Relaxed structures from a DFT study of CFCO adsorbed on Ru(0001)

They can include metastable forms and reference structures, such as a clean host or a free molecule. Learned potentials proposed many of the starting structures, and made any amorphous part.

A slab (C2FORu64), relaxed in rev-vdW-DF2 with the first 32 atoms held:
68
Lattice="10.8425 0 0 -5.4212 9.3898 0 0 0 22.5" pbc="T T F"
Ru 0 1.565 6
Ru 2.711 1.565 6
Ru 5.421 1.565 6
Ru 8.132 1.565 6
Ru -1.355 3.912 6
Ru 1.355 3.912 6
Ru 4.066 3.912 6
Ru 6.777 3.912 6
Ru -2.711 6.26 6
Ru 0 6.26 6
Ru 2.711 6.26 6
Ru 5.421 6.26 6
Ru -4.066 8.607 6
Ru -1.355 8.607 6
Ru 1.355 8.607 6
Ru 4.066 8.607 6
Ru 1.355 0.783 8.138
Ru 4.066 0.783 8.138
Ru 6.777 0.783 8.138
Ru 9.487 0.783 8.138
Ru 0 3.13 8.138
Ru 2.711 3.13 8.138
Ru 5.421 3.13 8.138
Ru 8.132 3.13 8.138
Ru -1.355 5.477 8.138
Ru 1.355 5.477 8.138
Ru 4.066 5.477 8.138
Ru 6.777 5.477 8.138
Ru -2.711 7.825 8.138
Ru 0 7.825 8.138
Ru 2.711 7.825 8.138
Ru 5.421 7.825 8.138
Ru 8.136 1.557 10.248
Ru 0.009 6.261 10.248
Ru -0.004 1.566 10.267
Ru 2.712 1.564 10.264
Ru 5.429 1.563 10.27
Ru -1.342 3.905 10.277
Ru 1.353 3.916 10.267
Ru 4.073 3.911 10.27
Ru 6.787 3.9 10.277
Ru -2.694 6.257 10.277
Ru 2.723 6.258 10.272
Ru 5.414 6.264 10.273
Ru -4.061 8.602 10.27
Ru -1.35 8.602 10.27
Ru 1.357 8.607 10.272
Ru 4.073 8.597 10.272
Ru 1.355 0.787 12.329
Ru 4.064 0.784 12.328
Ru 6.784 0.797 12.331
Ru 9.482 0.753 12.326
Ru 2.707 3.128 12.329
Ru 5.411 3.122 12.333
Ru 1.378 5.497 12.326
Ru 4.05 5.471 12.333
Ru 6.751 5.492 12.323
Ru -2.709 7.838 12.333
Ru -0.01 7.811 12.331
Ru 2.704 7.829 12.33
Ru 5.418 7.842 12.333
Ru 0.053 3.099 12.429
Ru 8.082 3.151 12.392
Ru -1.398 5.511 12.392
C -2.061 4.321 13.963
C -0.833 3.605 14.244
F 8.042 4.748 15.041
O -0.248 3.26 15.249

A slab (C2FORu64), relaxed in rev-vdW-DF2 with the first 32 atoms held:
68
Lattice="10.8425 0 0 -5.4212 9.3898 0 0 0 22.5" pbc="T T F"
Ru 0 1.565 6
Ru 2.711 1.565 6
Ru 5.421 1.565 6
Ru 8.132 1.565 6
Ru -1.355 3.912 6
Ru 1.355 3.912 6
Ru 4.066 3.912 6
Ru 6.777 3.912 6
Ru -2.711 6.26 6
Ru 0 6.26 6
Ru 2.711 6.26 6
Ru 5.421 6.26 6
Ru -4.066 8.607 6
Ru -1.355 8.607 6
Ru 1.355 8.607 6
Ru 4.066 8.607 6
Ru 1.355 0.783 8.138
Ru 4.066 0.783 8.138
Ru 6.777 0.783 8.138
Ru 9.487 0.783 8.138
Ru 0 3.13 8.138
Ru 2.711 3.13 8.138
Ru 5.421 3.13 8.138
Ru 8.132 3.13 8.138
Ru -1.355 5.477 8.138
Ru 1.355 5.477 8.138
Ru 4.066 5.477 8.138
Ru 6.777 5.477 8.138
Ru -2.711 7.825 8.138
Ru 0 7.825 8.138
Ru 2.711 7.825 8.138
Ru 5.421 7.825 8.138
Ru 0.009 1.564 10.249
Ru 1.363 8.604 10.241
Ru 2.715 1.558 10.276
Ru 5.414 1.565 10.257
Ru 8.142 1.553 10.277
Ru -1.347 3.908 10.273
Ru 1.356 3.904 10.274
Ru 4.076 3.909 10.268
Ru 6.78 3.907 10.266
Ru 2.712 6.242 10.26
Ru -2.703 6.255 10.264
Ru 0.004 6.263 10.28
Ru 5.425 6.253 10.266
Ru -4.059 8.606 10.273
Ru -1.343 8.598 10.28
Ru 4.067 8.611 10.276
Ru 1.343 0.774 12.324
Ru 4.028 0.795 12.325
Ru -0.009 3.115 12.327
Ru 2.721 3.135 12.33
Ru 5.423 3.122 12.33
Ru 8.14 3.164 12.334
Ru 1.353 5.424 12.324
Ru -1.361 5.47 12.331
Ru 4.063 5.474 12.331
Ru 6.78 5.477 12.324
Ru -2.715 7.819 12.328
Ru 5.449 7.81 12.332
Ru 9.423 0.738 12.417
Ru 6.765 0.906 12.384
Ru 2.809 7.747 12.379
Ru -0.024 7.81 12.395
C 1.476 8.66 13.757
C 8.14 0.012 13.928
O 0.563 8.139 14.484
F 8.516 0.238 15.216

A slab (C2FORu64), relaxed in rev-vdW-DF2 with the first 32 atoms held:
68
Lattice="10.8425 0 0 -5.4212 9.3898 0 0 0 22.5" pbc="T T F"
Ru 0 1.565 6
Ru 2.711 1.565 6
Ru 5.421 1.565 6
Ru 8.132 1.565 6
Ru -1.355 3.912 6
Ru 1.355 3.912 6
Ru 4.066 3.912 6
Ru 6.777 3.912 6
Ru -2.711 6.26 6
Ru 0 6.26 6
Ru 2.711 6.26 6
Ru 5.421 6.26 6
Ru -4.066 8.607 6
Ru -1.355 8.607 6
Ru 1.355 8.607 6
Ru 4.066 8.607 6
Ru 1.355 0.783 8.138
Ru 4.066 0.783 8.138
Ru 6.777 0.783 8.138
Ru 9.487 0.783 8.138
Ru 0 3.13 8.138
Ru 2.711 3.13 8.138
Ru 5.421 3.13 8.138
Ru 8.132 3.13 8.138
Ru -1.355 5.477 8.138
Ru 1.355 5.477 8.138
Ru 4.066 5.477 8.138
Ru 6.777 5.477 8.138
Ru -2.711 7.825 8.138
Ru 0 7.825 8.138
Ru 2.711 7.825 8.138
Ru 5.421 7.825 8.138
Ru 8.137 1.546 10.234
Ru 0.015 6.261 10.246
Ru 5.42 6.262 10.246
Ru 0 1.56 10.27
Ru 2.717 1.565 10.265
Ru 5.433 1.561 10.27
Ru -1.359 3.905 10.275
Ru 1.361 3.914 10.271
Ru 4.074 3.913 10.272
Ru 6.794 3.904 10.276
Ru -2.705 6.25 10.265
Ru 2.718 6.253 10.271
Ru -4.06 8.6 10.276
Ru -1.348 8.6 10.275
Ru 1.358 8.604 10.271
Ru 4.077 8.603 10.273
Ru 1.353 0.793 12.33
Ru 4.068 0.792 12.329
Ru 6.77 0.772 12.328
Ru 9.496 0.775 12.327
Ru 0.024 3.121 12.334
Ru 2.711 3.132 12.332
Ru 5.4 3.119 12.335
Ru 1.34 5.476 12.326
Ru 4.085 5.479 12.325
Ru 0.01 7.839 12.329
Ru 2.711 7.818 12.329
Ru 5.418 7.841 12.331
Ru -2.707 7.858 12.336
Ru 8.137 3.127 12.406
Ru -1.362 5.471 12.402
Ru 6.783 5.472 12.401
C -2.704 5.402 13.989
C 8.113 3.981 14.321
F -2.702 6.299 15.034
O 8.089 3.352 15.352
